Relaxed surfaces of PTe31AlCd15Zn16 (Cm)

Miller indices refer to the conventional cell with roughly a = 17.6 Å, b = 17.6 Å, c = 12.5 Å, beta = 89.9°. A slab's termination, or an adsorbate's site, needn't be the most stable one. Unless it was free, the lattice is the bulk crystal's, which may come from another functional.

A (111) slab (2 Al, 30 Cd, 2 P, 62 Te and 32 Zn atoms), relaxed in r2SCAN with the first 64 atoms held:
128
Lattice="12.5609 0 0 -0.0131 17.8355 0 0 0 30.2746" pbc="T T F"
Te 6.256 5.596 11.707
Te 12.464 5.778 11.719
Te 12.502 14.391 11.706
Te 6.253 14.486 11.702
Zn 4.688 3.446 11.781
Zn 10.956 3.5 11.805
Cd 4.658 7.905 11.794
Al 11.111 8.116 11.807
Zn 11.109 12.031 11.804
Zn 4.64 12.361 11.798
Cd 4.682 16.812 11.787
Cd 10.986 16.777 11.798
Te 6.267 1.307 11.881
Te 12.532 1.338 11.883
P 12.424 10.062 11.885
Te 6.245 10.225 11.879
Zn 1.304 10.092 13.765
Te 3.112 3.391 13.924
Te 9.406 3.38 13.949
Te 3.034 12.214 13.907
Te 9.429 12.282 13.904
Zn 1.549 1.239 14.036
Zn 7.842 1.227 14.025
Cd 1.557 5.727 14.04
Cd 7.843 5.705 14.016
Te 9.506 8.02 13.968
Zn 7.848 10.178 13.989
Cd 1.545 14.593 14.001
Cd 7.834 14.599 14.026
Te 3.079 8.065 14.101
Te 3.108 16.928 14.113
Te 9.413 16.929 14.152
Te 6.273 10.083 16.142
Te 12.548 10.089 16.123
Te 0.026 1.182 16.218
Te 6.278 1.164 16.177
Zn 4.664 7.96 16.242
Zn 11.006 7.956 16.237
Cd 4.645 12.401 16.224
Cd 10.956 12.391 16.25
Cd 4.663 3.481 16.284
Cd 10.967 3.466 16.284
Te 6.264 5.816 16.344
Te 12.529 14.724 16.346
Zn 4.671 16.869 16.268
Zn 11.011 16.896 16.292
Te 12.539 5.797 16.358
Te 6.271 14.732 16.375
Te 3.099 7.868 18.397
Te 9.408 7.878 18.373
Te 3.078 16.861 18.399
Cd 7.837 1.309 18.509
Zn 1.537 5.708 18.527
Zn 7.843 5.724 18.504
Cd 1.527 10.199 18.476
Cd 7.82 10.197 18.489
Zn 1.533 14.727 18.486
Zn 7.845 14.678 18.54
Te 3.054 3.53 18.595
Te 9.438 3.591 18.627
Te 9.395 12.533 18.584
Te 3.077 12.55 18.582
Te 9.509 16.846 18.564
Cd 1.331 1.248 18.76
Te 6.246 1.085 7.046
Te 12.554 1.065 7.007
Te 0.053 10 7.093
Te 6.321 9.988 7.05
Te 0.205 5.767 7.205
Te 6.468 14.646 7.246
Te 0.222 14.671 7.203
Te 6.571 5.8 7.287
Cd 11.42 3.439 7.819
Cd 11.401 12.364 7.827
Cd 5.157 3.488 7.884
Zn 5.146 7.869 7.936
Zn 11.461 7.874 7.94
Cd 5.086 12.327 7.877
Zn 5.111 16.75 7.919
Zn 11.407 16.747 7.889
Cd 1.441 1.199 9.423
Cd 7.734 1.189 9.432
Zn 1.521 5.727 9.485
Te 3.068 7.873 9.481
Cd 7.752 10.149 9.459
Zn 1.487 14.528 9.518
Zn 7.805 14.538 9.511
Te 3.054 16.709 9.498
Te 9.367 16.715 9.494
Zn 7.848 5.671 9.576
Te 3.045 3.54 9.684
Te 9.377 3.507 9.68
Te 9.499 7.853 9.691
Cd 1.208 10.086 9.709
Te 3.008 12.349 9.698
Te 9.403 12.41 9.725
Te 6.192 5.646 20.615
Te 12.452 5.576 20.605
Te 6.175 14.636 20.624
Te 12.418 14.758 20.607
Al 11.098 17.116 20.739
P 12.373 1.253 20.761
Te 6.211 1.377 20.818
Zn 11.068 3.226 20.809
Zn 4.568 3.509 20.806
Cd 10.885 7.937 20.829
Cd 4.574 7.968 20.849
Te 6.205 10.306 20.793
Te 12.466 10.329 20.772
Zn 4.622 12.465 20.778
Zn 10.884 12.498 20.799
Cd 4.494 16.935 20.879
Zn 1.617 1.279 22.205
Zn 8.328 1.397 22.296
Cd 8.319 14.638 22.346
Cd 1.952 5.724 22.442
Cd 8.292 5.697 22.415
Zn 1.949 10.254 22.366
Zn 8.26 10.251 22.375
Cd 1.943 14.694 22.472
Te 9.624 17.036 22.923
Te 3.136 3.297 22.994
Te 9.691 3.414 23.087
Te 9.629 12.342 23.102
Te 3.292 12.363 23.05
Te 3.091 8.11 23.244
Te 9.408 8.101 23.225
Te 2.965 17.116 23.23

A (11-1) slab (2 Al, 30 Cd, 2 P, 62 Te and 32 Zn atoms), relaxed in r2SCAN with the first 64 atoms held:
128
Lattice="12.5609 0 0 -0.0302 17.8659 0 0 0 30.3071" pbc="T T F"
Al 11.132 1.121 11.558
Te 3.1 3.414 11.631
Te 9.527 3.28 11.675
Te 3.122 12.358 11.686
Te 9.426 12.397 11.685
Zn 11.024 14.537 11.739
Cd 4.679 1.106 11.769
Zn 11.028 5.548 11.761
Zn 4.686 5.554 11.757
Cd 4.695 10.031 11.779
Cd 11 10.042 11.815
Zn 4.684 14.512 11.766
Te 3.091 16.644 11.794
Te 9.522 16.809 11.811
Te 3.121 7.708 11.87
Te 9.429 7.684 11.86
Te 12.485 1.01 13.895
Te 0 5.649 13.921
Te 6.286 5.634 13.902
Te -0.019 14.57 13.912
Te 6.284 14.599 13.904
Zn 1.546 16.71 13.929
Cd 1.578 3.33 13.968
Cd 7.864 3.306 13.99
Zn 1.558 7.817 14.031
Zn 7.864 7.794 14.015
Cd 1.558 12.224 14.02
Cd 7.847 12.249 14.015
Zn 7.858 16.763 13.979
Te 6.278 0.996 14.077
Te 6.266 9.924 14.104
Te 12.515 9.926 14.2
Te 9.46 7.896 16.149
Te 3.09 16.784 16.107
Te 9.408 16.787 16.124
Zn 4.709 1.049 16.228
Zn 10.977 1.074 16.174
Cd 4.685 5.552 16.237
Te 3.075 7.864 16.21
Zn 4.654 9.999 16.23
Cd 4.658 14.425 16.233
Cd 10.969 14.451 16.244
Te 3.133 3.192 16.303
Te 9.428 3.216 16.315
Cd 10.989 5.552 16.251
Te 9.443 12.104 16.33
Te 3.047 12.107 16.397
Zn 11.122 10.002 16.56
Te 12.554 1.13 18.336
Te 6.289 1.128 18.368
Cd 7.858 7.756 18.43
Te 6.258 10.059 18.367
Zn 7.861 12.169 18.435
Zn 1.57 3.283 18.456
Zn 7.863 3.272 18.468
Te 0.048 5.464 18.535
Cd 1.352 8.007 18.493
P 12.437 10.064 18.53
Zn 1.317 11.944 18.518
Te 0 14.301 18.545
Cd 1.54 16.656 18.457
Cd 7.833 16.669 18.459
Te 6.299 5.423 18.552
Te 6.286 14.321 18.55
Te 3.155 7.914 7.043
Te 9.407 7.956 6.998
Te 9.548 16.969 7.033
Te 2.961 16.893 7.098
Te 9.303 3.17 7.22
Te 2.921 12.182 7.211
Te 9.178 12.192 7.187
Te 2.744 3.205 7.293
Cd 10.526 5.568 7.811
Cd 10.54 14.515 7.798
Zn 4.177 1.156 7.92
Cd 4.184 5.482 7.898
Zn 4.276 10.084 7.904
Zn 10.541 10.104 7.891
Cd 4.187 14.556 7.887
Zn 10.775 1.178 8.119
Cd 7.966 16.793 9.334
Te 6.286 1.188 9.448
Zn 7.913 3.301 9.424
Cd 1.648 7.797 9.413
Cd 7.946 7.801 9.401
Zn 1.324 3.113 9.545
Te 0.025 10.134 9.497
Te 6.327 10.137 9.492
Zn 1.594 12.306 9.471
Zn 7.886 12.315 9.472
Cd 1.375 17.013 9.459
Te 0.049 14.474 9.637
P 12.487 1.21 9.683
Te 0.031 5.474 9.652
Te 6.345 5.462 9.659
Te 6.332 14.481 9.658
Al 11.137 9.974 20.471
Te 3.159 12.23 20.531
Te 9.549 12.151 20.549
Te 3.199 3.336 20.582
Te 9.495 3.368 20.574
Zn 4.758 5.502 20.741
Zn 11.107 5.501 20.718
Te 3.162 7.648 20.706
Te 9.578 7.768 20.68
Zn 4.732 14.376 20.732
Zn 11.076 14.399 20.739
Cd 4.825 1.015 20.821
Cd 11.097 1.025 20.795
Cd 4.815 9.95 20.842
Te 9.458 16.538 20.755
Te 3.162 16.553 20.767
Zn 1.099 7.644 22.235
Zn 7.515 7.746 22.304
Cd 1.109 12.27 22.34
Zn 7.413 16.6 22.344
Cd 1.143 3.283 22.421
Cd 7.439 3.268 22.417
Cd 7.473 12.169 22.407
Zn 1.119 16.616 22.359
Te 12.342 9.85 22.815
Te 6.147 5.648 22.982
Te 6.081 14.476 23.002
Te 12.32 5.6 23.056
Te 12.3 14.535 23.074
Te 6.302 0.884 23.224
Te 12.551 0.9 23.21
Te 6.313 9.82 23.238

A (010) slab (2 Al, 30 Cd, 2 P, 62 Te and 32 Zn atoms), relaxed in r2SCAN with the first 63 atoms held:
128
Lattice="12.6835 0 0 0.0429 17.7698 0 0 0 30.0054" pbc="T T F"
Te 11.148 11.069 11.513
Zn 3.185 4.474 11.628
Te 11.032 6.643 11.606
Te 4.569 6.74 11.626
Zn 9.58 8.843 11.619
Te 4.626 11.066 11.644
Zn 9.594 13.315 11.623
Te 4.624 2.226 11.663
Te 10.979 2.209 11.678
Zn 9.533 4.444 11.656
Zn 3.194 13.277 11.672
Te 4.646 15.517 11.656
Te 11.021 15.545 11.666
Zn 3.212 17.764 11.686
Zn 9.549 17.763 11.669
Cd 6.331 6.669 13.837
Te 1.76 8.875 13.819
Te 8.1 8.885 13.841
Te 8.078 0 13.914
Cd 0.038 2.202 13.88
Cd 6.337 2.216 13.894
Te 1.723 4.445 13.865
Te 8.089 4.432 13.904
Cd 0.019 6.683 13.854
Cd 0.06 11.087 13.875
Cd 6.359 11.101 13.862
Te 1.745 13.33 13.891
Te 8.111 13.317 13.852
Cd 0.04 15.567 13.901
Cd 6.352 15.554 13.918
Te 1.782 17.76 13.936
Te 4.604 2.181 16.112
Zn 3.173 4.392 16.083
Zn 9.573 4.43 16.132
Te 4.625 6.632 16.1
Te 10.999 6.66 16.089
Zn 3.19 8.879 16.069
Zn 9.528 8.878 16.086
Te 4.645 11.111 16.093
Te 11.001 11.094 16.078
Zn 9.555 13.329 16.099
Zn 3.207 13.359 16.128
Te 11.053 15.528 16.149
Te 4.591 15.625 16.129
Zn 9.602 17.728 16.136
Te 11.126 2.184 16.242
Zn 2.944 0.066 16.368
P 1.601 0.159 18.317
Al 0.167 2.019 18.317
Cd 6.331 2.223 18.317
Te 1.624 4.285 18.317
Te 8.079 4.425 18.317
Cd 0.017 6.64 18.317
Cd 6.356 6.657 18.317
Te 1.737 8.867 18.317
Te 8.076 8.878 18.317
Cd 0.04 11.134 18.317
Cd 6.359 11.105 18.317
Te 8.082 13.325 18.317
Te 1.705 13.406 18.317
Cd 6.348 15.54 18.317
Cd 0.205 15.845 18.317
Te 8.095 17.765 18.317
Te 11.097 15.538 6.942
Te 4.665 2.242 6.975
Te 11.051 2.213 6.978
Te 11.155 6.644 6.988
Te 4.519 6.788 7.045
Te 4.601 11.034 6.993
Te 4.666 15.515 7.005
Te 11.367 11.061 7.29
Zn 3.566 0.014 7.778
Zn 3.555 4.481 7.776
Zn 9.977 4.459 7.795
Zn 3.575 13.271 7.77
Zn 9.971 17.764 7.767
Zn 10.06 8.81 7.856
Zn 10.09 13.323 7.862
Zn 3.278 8.957 7.977
Cd 6.247 2.238 9.309
Cd 12.604 2.254 9.327
Cd 6.208 6.687 9.288
Cd 0.111 6.951 9.314
Cd 6.229 11.085 9.285
Cd 6.288 15.523 9.315
Cd 12.608 15.536 9.313
Te 1.617 4.512 9.502
Te 7.995 4.468 9.483
Te 8.028 8.884 9.461
Al 0.214 10.902 9.454
Te 1.599 13.207 9.517
Te 8.047 13.286 9.461
Te 1.678 17.755 9.519
Te 8.029 17.76 9.492
P 1.583 9.013 9.554
Zn 2.965 8.935 11.454
Zn 2.851 0.057 20.336
Te 11.11 2.179 20.357
Te 4.576 2.18 20.522
Zn 9.541 4.42 20.541
Te 4.595 6.627 20.53
Te 10.98 6.666 20.546
Te 4.608 11.116 20.53
Te 10.972 11.101 20.543
Te 11.028 15.522 20.475
Te 4.554 15.629 20.488
Zn 3.121 4.389 20.638
Zn 3.136 8.884 20.623
Zn 9.472 8.888 20.617
Zn 9.491 13.336 20.603
Zn 3.132 13.366 20.595
Zn 9.553 17.722 20.558
Cd 6.766 15.606 22.137
Cd 0.484 2.214 22.225
Cd 6.783 2.195 22.162
Cd 6.822 6.609 22.174
Cd 0.46 6.676 22.249
Cd 0.464 11.119 22.235
Cd 6.79 11.117 22.213
Cd 0.459 15.538 22.228
Te 8.306 4.383 22.849
Te 1.965 17.75 22.83
Te 8.277 0.003 22.866
Te 1.914 8.891 22.946
Te 8.211 8.866 22.916
Te 1.928 13.329 22.94
Te 8.205 13.373 22.888
Te 1.891 4.445 22.963

A (100) slab (2 Al, 30 Cd, 2 P, 62 Te and 32 Zn atoms), relaxed in r2SCAN with the first 64 atoms held:
128
Lattice="12.6835 0 0 0 17.7577 0 0 0 30.0392" pbc="T T F"
Al 0.21 0 11.462
Te 11.169 2.075 11.627
Te 4.647 2.206 11.624
Cd 0.081 4.437 11.645
Cd 0.081 13.321 11.645
Te 4.647 15.552 11.624
Te 11.169 15.683 11.627
Cd 6.374 0 11.666
Cd 6.38 4.424 11.659
Te 11.022 6.639 11.652
Te 4.667 6.654 11.669
Cd 0.062 8.879 11.692
Cd 6.38 8.879 11.663
Te 4.667 11.103 11.669
Te 11.022 11.118 11.652
Cd 6.38 13.334 11.659
Te 1.666 0 13.728
Zn 3.216 2.234 13.835
Zn 3.216 15.524 13.835
Te 8.122 0 13.868
Zn 9.615 2.185 13.873
Te 8.132 4.414 13.875
Te 1.766 4.452 13.888
Zn 3.228 6.69 13.917
Zn 9.576 6.661 13.887
Te 8.104 8.879 13.883
Zn 3.228 11.068 13.917
Zn 9.576 11.097 13.887
Te 1.766 13.305 13.888
Te 8.132 13.344 13.875
Zn 9.615 15.573 13.873
Te 1.727 8.879 13.964
Cd 0.06 0 16.083
Cd 6.399 0 16.1
Te 4.668 2.217 16.075
Te 11.042 2.228 16.103
Cd 0.062 4.463 16.125
Cd 6.374 4.48 16.112
Te 11.075 6.711 16.086
Cd 6.369 8.879 16.098
Te 11.075 11.047 16.086
Cd 0.062 13.295 16.125
Cd 6.374 13.278 16.112
Te 4.668 15.54 16.075
Te 11.042 15.53 16.103
Te 4.612 6.691 16.183
Te 4.612 11.067 16.183
Cd 0.226 8.879 16.403
Te 1.78 0 18.31
Te 8.119 0 18.321
Zn 3.233 2.248 18.322
Zn 9.571 2.231 18.321
Te 1.803 4.498 18.318
Te 8.143 4.476 18.328
Zn 9.623 6.698 18.286
Te 8.117 8.879 18.323
Zn 9.623 11.06 18.286
Te 1.803 13.259 18.318
Te 8.143 13.282 18.328
Zn 3.233 15.51 18.322
Zn 9.571 15.527 18.321
Zn 3.009 6.93 18.394
Zn 3.009 10.828 18.394
P 1.665 8.879 18.487
Te 10.963 2.133 7.037
Te 10.844 6.657 7.036
Te 10.844 11.1 7.036
Te 10.963 15.624 7.037
Te 4.536 6.631 7.077
Te 4.536 11.127 7.077
Te 4.355 2.167 7.163
Te 4.355 15.591 7.163
Cd 12.286 4.43 7.744
Cd 12.286 13.327 7.744
Cd 5.898 0 7.8
Cd 5.877 4.347 7.849
Cd 5.956 8.879 7.77
Cd 12.29 8.879 7.77
Cd 5.877 13.411 7.849
Cd 12.507 0 7.95
Zn 9.67 2.17 9.297
Zn 9.611 6.639 9.347
Zn 9.611 11.119 9.347
Zn 9.67 15.588 9.297
Te 8.123 0 9.435
Zn 3 1.947 9.44
Te 1.784 4.391 9.429
Te 8.153 4.385 9.444
Zn 3.261 6.629 9.365
Zn 3.261 11.129 9.365
Te 1.784 13.367 9.429
Te 8.153 13.373 9.444
Zn 3 15.81 9.44
Te 1.789 8.879 9.46
Te 8.139 8.879 9.453
P 1.659 0 9.643
Al 0.244 8.879 20.346
Te 11.248 6.768 20.43
Te 11.248 10.99 20.43
Te 4.763 2.236 20.501
Te 11.117 2.241 20.482
Te 4.731 6.687 20.478
Te 4.731 11.07 20.478
Te 4.763 15.522 20.501
Te 11.117 15.517 20.482
Cd 0.169 0 20.659
Cd 6.506 0 20.674
Cd 0.226 4.431 20.654
Cd 6.504 4.479 20.662
Cd 6.517 8.879 20.701
Cd 0.226 13.327 20.654
Cd 6.504 13.279 20.662
Zn 2.835 2.221 22.238
Zn 9.192 2.22 22.218
Zn 2.777 6.619 22.152
Zn 9.286 6.711 22.182
Zn 9.286 11.047 22.182
Zn 2.777 11.139 22.152
Zn 2.835 15.537 22.238
Zn 9.192 15.537 22.218
Te 1.474 8.879 22.688
Te 1.708 0 23.024
Te 8.073 0 23.024
Te 8.147 4.498 22.967
Te 8.138 8.879 23.021
Te 8.147 13.26 22.967
Te 1.701 4.434 23.06
Te 1.701 13.323 23.06
